Relaxed structures: Sc3Si5 on CdZnTe2(110)

The contact is strained to fit the semiconductor's face, in one or more orientations, and the learned potential PET-MAD chose the terminations. DFT then relaxed each cell, with the semiconductor's middle held.

A periodic cell with two interfaces (Cd18Sc31Si41Te39Zn18), relaxed in r2SCAN:
147
Lattice="4.4678 6.3763 0 -8.9355 6.3763 0 -5.0214 -0.0938 43.0707" pbc="T T T"
Zn -8.935 6.376 1.117
Zn -4.468 6.376 1.117
Zn 0 6.376 1.117
Te -6.702 7.841 1.117
Te -2.234 7.841 1.117
Te 2.234 7.841 1.117
Cd -2.234 3.188 3.351
Te -4.468 4.912 3.351
Te 0 4.912 3.351
Cd -6.702 9.565 3.351
Cd -2.234 9.565 3.351
Te -4.468 11.288 3.351
Te -2.234 1.465 5.585
Zn -8.935 6.376 5.585
Zn -4.468 6.376 5.585
Zn 0 6.376 5.585
Te -6.702 7.841 5.585
Te -2.234 7.841 5.585
Te -0.007 4.857 7.776
Cd -6.658 9.568 7.787
Te -4.426 11.291 7.768
Cd -2.285 3.129 7.891
Te -4.485 4.931 7.865
Cd -2.196 9.504 7.873
Zn -8.921 6.607 9.822
Zn -4.552 6.434 10.103
Te -2.148 7.651 10.09
Te -6.719 8.004 10.112
Zn 0.07 6.077 10.163
Te -2.267 1.523 10.261
Cd 1.373 4.106 11.66
Te -4.573 11.251 11.818
Cd -1.54 3.741 12.092
Cd -2.258 9.59 12.086
Te -4.351 4.855 12.28
Te -6.749 8.653 14.003
Sc -5.431 10.988 14.467
Zn -5.527 5.467 14.57
Te 1.071 6.151 14.656
Te -2.424 8.533 14.822
Zn -7.857 6.492 14.89
Te -1.628 3.222 15.101
Sc -4.251 2.505 16.394
Sc -1.899 5.897 16.379
Sc -4.933 7.955 16.498
Sc -7.977 10.093 16.521
Sc -7.154 4.577 16.672
Sc -10.265 6.905 16.661
Si -4.52 5.261 17.063
Si -5.318 10.574 17.182
Si -7.587 7.371 17.304
Si 0.361 6.511 17.738
Si -1.984 8.198 17.919
Si -2.809 4.013 18.233
Si -9.206 8.57 18.534
Si -6.008 6.278 18.603
Si -3.827 9.45 18.648
Si -6.845 11.634 18.646
Sc -8.665 5.795 19.51
Sc -6.455 8.949 19.499
Sc -2.648 1.522 19.703
Sc -5.711 3.759 19.685
Sc -0.438 4.665 19.707
Sc -3.559 6.822 19.674
Si -0.877 7.392 20.061
Si -3.097 4.201 20.52
Si -8.736 8.22 20.886
Si -6.458 6.608 20.979
Si -4.208 9.759 20.974
Si -6.456 11.363 20.985
Si 0.611 6.332 21.71
Si -2.345 8.437 21.711
Si -1.566 3.105 21.817
Si -4.65 5.302 21.8
Sc -4.222 2.614 22.641
Sc -1.994 5.79 22.66
Sc -7.096 4.638 22.875
Sc -10.28 6.92 22.851
Sc -4.833 7.845 22.892
Sc -8.039 10.121 22.855
Si -7.558 7.372 23.301
Si -5.328 10.57 23.365
Si -2.02 3.418 24.149
Si -4.224 4.988 24.143
Si 0.27 6.584 24.083
Si -2 8.196 24.097
Si -9.067 8.454 24.823
Si -6.09 6.313 24.885
Si -3.827 9.511 24.913
Si -6.831 11.646 24.865
Sc -8.691 5.814 25.799
Sc -6.455 8.97 25.778
Sc -2.612 1.463 26.049
Sc -5.8 3.743 26.043
Sc -0.39 4.658 25.998
Sc -3.611 6.922 26.038
Si -3.117 4.2 26.572
Si -0.856 7.375 26.567
Si -8.816 8.324 27.134
Si -6.348 6.467 27.228
Si -6.522 11.413 27.189
Si -4.238 9.805 27.255
Si -2.382 8.485 28.05
Si -1.629 3.213 28.161
Si -4.592 5.208 28.238
Si 0.579 6.288 28.179
Sc -2.038 5.852 28.732
Sc -4.236 2.536 28.894
Sc -8.003 10.04 29.048
Sc -10.143 6.95 29.067
Sc -7.106 4.628 29.235
Sc -4.89 7.869 29.153
Te -5.394 10.638 30.079
Si -2.324 8.19 30.379
Te -7.516 7.501 30.529
Zn -0.39 6.701 30.953
Te -2.666 1.62 31.238
Cd -7.088 3.123 32.878
Te -0.456 4.893 32.92
Te -5.06 5.092 32.86
Cd -7.23 9.351 33.021
Cd -2.883 3.507 33.345
Te -9.45 4.642 33.286
Zn -5.025 6.257 35.208
Te -2.752 7.759 35.161
Zn -9.505 6.272 35.305
Zn -0.522 6.335 35.265
Te -7.292 7.712 35.281
Te -11.7 7.796 35.262
Cd -7.255 3.094 37.486
Cd -2.788 3.094 37.486
Te -9.489 4.818 37.486
Te -5.021 4.818 37.486
Cd -7.255 9.471 37.486
Te -9.489 11.194 37.486
Zn -9.489 6.282 39.72
Zn -5.021 6.282 39.72
Zn -0.554 6.282 39.72
Te -11.723 7.747 39.72
Te -7.255 7.747 39.72
Te -2.788 7.747 39.72
Cd -7.255 3.094 41.954
Cd -2.788 3.094 41.954
Te -9.489 4.818 41.954
Te -5.021 4.818 41.954
Cd -7.255 9.471 41.954
Te -9.489 11.194 41.954

A periodic cell with two interfaces (Cd16Sc32Si44Te35Zn16), relaxed in r2SCAN:
143
Lattice="0 6.3763 0 -13.4033 0 0 3.148 -0.7036 40.7202" pbc="T T T"
Zn -8.935 0 1.117
Zn -4.468 0 1.117
Zn 0 0 1.117
Te -11.169 1.464 1.117
Te -6.702 1.464 1.117
Te -2.234 1.464 1.117
Cd -11.169 3.188 3.351
Cd -6.702 3.188 3.351
Cd -2.234 3.188 3.351
Te -8.936 4.912 3.351
Te -4.468 4.912 3.351
Te 0 4.912 3.351
Zn -8.936 0 5.585
Zn -4.468 0 5.585
Zn 0 0 5.585
Te -11.169 1.465 5.585
Te -6.702 1.465 5.585
Te -2.234 1.465 5.585
Te -4.594 4.822 7.688
Te 0.071 4.85 7.673
Cd -2.265 3.293 7.776
Cd -11.113 3.135 7.898
Te -8.927 4.933 7.879
Cd -6.785 3.033 7.971
Zn -4.499 -0.024 9.82
Zn 0.102 0.016 9.794
Te -2.196 1.318 9.754
Zn -8.995 0.101 10.077
Te -6.674 1.482 10.344
Te -11.203 1.61 10.367
Te -0.157 4.294 11.434
Te -3.883 4.607 11.77
Te -9.705 5.093 12.274
Cd -2.938 1.682 12.433
Sc -12.315 -0.065 12.797
Sc -5.92 2.998 12.973
Sc -11.471 3.139 13.553
Sc -4.796 -0.136 13.881
Si -0.59 1.958 14.014
Si -0.598 4.343 14.192
Si -7.29 5.056 14.184
Si -7.208 1.058 14.285
Sc -9.674 0.005 14.942
Sc -3.057 3.279 14.936
Si -12.204 1.045 15.31
Si -5.563 4.195 15.503
Si -12.049 5.016 15.481
Si -5.34 1.832 15.663
Sc -1.337 -0.113 15.98
Sc -8.031 3.043 16.041
Si -10.748 2.655 16.303
Si -4.031 5.782 16.456
Sc -0.092 3.041 16.836
Sc -6.809 -0.144 16.907
Si -2.97 1.784 17.233
Si -9.625 5.015 17.26
Si -9.322 1.032 17.464
Si -2.581 4.18 17.479
Sc -11.914 0.103 17.929
Sc -5.189 3.269 18.055
Si -1.108 1.007 18.521
Si -7.806 4.188 18.566
Si -7.5 1.823 18.801
Si -0.748 5.009 18.761
Sc -10.33 3.052 19.09
Sc -3.588 -0.142 19.175
Si 0.366 2.593 19.529
Si -6.33 5.771 19.615
Sc -9.082 -0.141 19.995
Sc -2.35 3.062 20.037
Si 1.489 5.011 20.337
Si -5.187 1.815 20.418
Si -11.58 1.008 20.584
Si -4.86 4.198 20.665
Sc -0.773 0.092 21.14
Sc -7.465 3.289 21.17
Si -10.071 4.2 21.636
Si -3.352 1.019 21.721
Si -9.757 1.822 21.888
Si -3.033 5.02 21.969
Sc 0.832 3.041 22.241
Sc -5.844 -0.135 22.325
Si -8.59 5.752 22.707
Si -1.895 2.626 22.751
Sc -11.349 -0.169 23.111
Sc -4.628 3.05 23.227
Si -7.417 1.84 23.544
Si -0.775 5.002 23.495
Si -0.431 1.007 23.742
Si -7.079 4.222 23.799
Sc -9.705 3.314 24.239
Sc -3.005 0.137 24.382
Si 1.053 4.155 24.768
Si -5.627 0.963 24.869
Si 1.447 1.804 25.003
Si -5.213 4.965 25.235
Sc -8.11 -0.163 25.43
Sc -1.443 3.115 25.459
Si -10.792 5.568 25.783
Si -4.147 2.462 25.966
Sc -0.075 -0.137 26.225
Sc -6.876 2.994 26.235
Si -9.828 1.748 26.457
Si -2.809 5.188 26.826
Si -9.274 4.099 26.948
Si -2.468 1.161 27.114
Sc 1.541 3.168 27.335
Sc -5.06 0.186 27.505
Sc -10.316 -0.221 28.335
Te -7.684 1.093 28.382
Zn -0.771 4.602 28.365
Sc -3.591 3.283 28.544
Te 0.547 0.844 28.928
Cd -4.279 1.023 30.22
Te -5.653 4.474 30.301
Cd -7.913 2.8 30.728
Te -10.287 4.335 30.706
Te -1.693 3.986 30.809
Cd 0.794 2.757 31.003
Te -7.942 0.817 32.822
Te -3.559 0.753 32.943
Zn -5.72 5.62 32.856
Zn -1.39 5.661 32.89
Te 0.889 0.728 32.96
Zn -10.215 5.753 32.953
Cd -8.021 2.485 35.136
Cd -3.554 2.485 35.136
Cd 0.914 2.485 35.136
Te -10.255 4.208 35.136
Te -5.788 4.208 35.136
Te -1.32 4.208 35.136
Te -8.021 0.761 37.369
Te -3.554 0.761 37.369
Te 0.914 0.761 37.369
Zn -10.255 5.673 37.369
Zn -5.788 5.673 37.369
Zn -1.32 5.673 37.369
Cd -8.021 2.485 39.603
Cd -3.554 2.485 39.603
Cd 0.914 2.485 39.603
Te -10.255 4.208 39.603
Te -5.788 4.208 39.603
Te -1.32 4.208 39.603

A periodic cell with two interfaces (Cd18Sc29Si40Te39Zn18), relaxed in r2SCAN:
144
Lattice="0 6.3763 0 -13.4033 0 0 6.0077 0.0314 42.6984" pbc="T T T"
Te -11.169 1.464 1.117
Te -6.702 1.464 1.117
Te -2.234 1.464 1.117
Zn -8.935 6.376 1.117
Zn -4.468 6.376 1.117
Zn 0 6.376 1.117
Cd -11.169 3.188 3.351
Cd -6.702 3.188 3.351
Cd -2.234 3.188 3.351
Te -8.936 4.912 3.351
Te -4.468 4.912 3.351
Te 0 4.912 3.351
Te -11.169 1.464 5.585
Te -6.702 1.464 5.585
Te -2.234 1.464 5.585
Zn -8.935 6.376 5.585
Zn -4.468 6.376 5.585
Zn 0 6.376 5.585
Te -4.567 4.897 7.729
Te 0.01 4.857 7.729
Cd -11.142 3.175 7.836
Cd -2.311 3.268 7.788
Te -8.907 4.875 7.833
Cd -6.709 3.039 7.976
Zn -0.022 0.078 9.805
Zn -4.505 0.046 9.917
Zn -8.843 0.128 9.926
Te -2.268 1.485 9.935
Te -11.191 1.505 10.195
Te -6.691 1.526 10.358
Te -4.563 4.481 11.709
Te -0.473 5.084 12.034
Te -8.701 5.033 12.533
Cd -2.386 2.399 12.636
Sc -11.328 6.306 12.672
Sc -6.18 5.975 13.6
Sc 0.533 2.948 13.685
Si -3.53 5.164 14.012
Si -10.3 2.069 14.054
Si -4.047 1.123 14.36
Si -10.887 4.413 14.582
Sc -1.157 6.363 14.72
Sc -7.948 3.249 14.83
Si -5.231 3.788 15.136
Si 1.541 0.636 15.194
Sc -9.179 6.363 15.58
Sc -2.529 3.099 15.68
Si -6.224 1.327 15.793
Si 0.376 4.406 15.978
Si -0.025 2.049 16.238
Si -6.686 5.309 16.242
Sc -10.778 2.882 16.781
Sc -4.095 6.139 16.783
Si -8.146 2.006 17.256
Si -1.51 5.23 17.256
Si -8.499 4.395 17.527
Si -1.819 1.228 17.561
Sc -5.707 3.209 17.891
Sc 0.994 6.374 17.883
Si -9.664 0.458 18.316
Si -2.975 3.66 18.356
Sc -0.216 3.202 18.753
Sc -6.956 6.359 18.8
Si -4.133 1.231 19.144
Si 2.589 4.404 19.126
Si 2.26 2.026 19.381
Si -4.449 5.228 19.395
Sc -8.539 2.931 19.888
Sc -1.85 6.135 19.889
Si 0.763 5.244 20.422
Si -5.961 2.016 20.466
Si 0.417 1.245 20.684
Si -6.268 4.391 20.701
Sc -10.127 6.368 21.021
Sc -3.476 3.185 21.063
Si -0.707 3.68 21.445
Si -7.418 0.387 21.5
Sc 2.038 3.192 21.918
Sc -4.705 6.369 21.968
Si -1.847 1.235 22.227
Si -8.545 4.388 22.277
Si -8.875 2.012 22.525
Si -2.189 5.247 22.493
Sc -6.282 2.901 23.12
Sc 0.424 6.179 23.056
Si -3.649 2.026 23.598
Si 3.041 5.253 23.554
Si -4.006 4.38 23.829
Si 2.691 1.227 23.861
Sc -1.21 3.174 24.065
Sc -7.868 6.345 24.255
Si 1.504 3.779 24.584
Si -5.214 0.608 24.684
Sc -9.14 3.235 24.948
Sc -2.522 6.334 25.028
Si -6.102 4.455 25.316
Si -0.054 1.159 25.569
Si -0.14 5.175 25.603
Si -6.678 2.11 25.883
Sc -4.089 2.947 26.144
Sc 2.418 5.973 26.142
Cd 1.881 2.453 26.968
Te -8.298 5.114 27.216
Sc -5.634 6.34 27.216
Cd -8.868 1.665 27.447
Sc -0.521 6.291 27.953
Te -3.136 5.056 28.058
Te 1.621 4.727 28.779
Te -5.203 1.511 30.061
Te -0.716 1.576 30.291
Te 3.855 1.604 30.382
Zn -2.973 0.069 30.452
Zn 1.61 0.153 30.672
Zn -7.37 0.365 30.985
Cd -5.119 3.12 32.46
Cd -0.68 3.253 32.622
Cd 3.75 3.281 32.643
Te -2.953 4.916 32.61
Te -7.332 4.876 32.755
Te 1.533 4.979 32.802
Te -5.147 1.52 34.81
Te -0.721 1.51 34.847
Zn -7.371 0.054 34.934
Te 3.792 1.513 34.866
Zn -2.946 6.384 34.874
Zn 1.536 0.09 34.971
Cd -5.162 3.22 37.114
Cd -0.694 3.22 37.114
Cd 3.774 3.22 37.114
Te -7.396 4.943 37.114
Te -2.928 4.943 37.114
Te 1.54 4.943 37.114
Zn -7.396 0.031 39.348
Zn -2.928 0.031 39.348
Zn 1.54 0.031 39.348
Te -5.162 1.496 39.348
Te -0.694 1.496 39.348
Te 3.774 1.496 39.348
Cd -5.162 3.22 41.581
Cd -0.694 3.22 41.581
Cd 3.774 3.22 41.581
Te -7.396 4.943 41.581
Te -2.928 4.943 41.581
Te 1.54 4.943 41.581
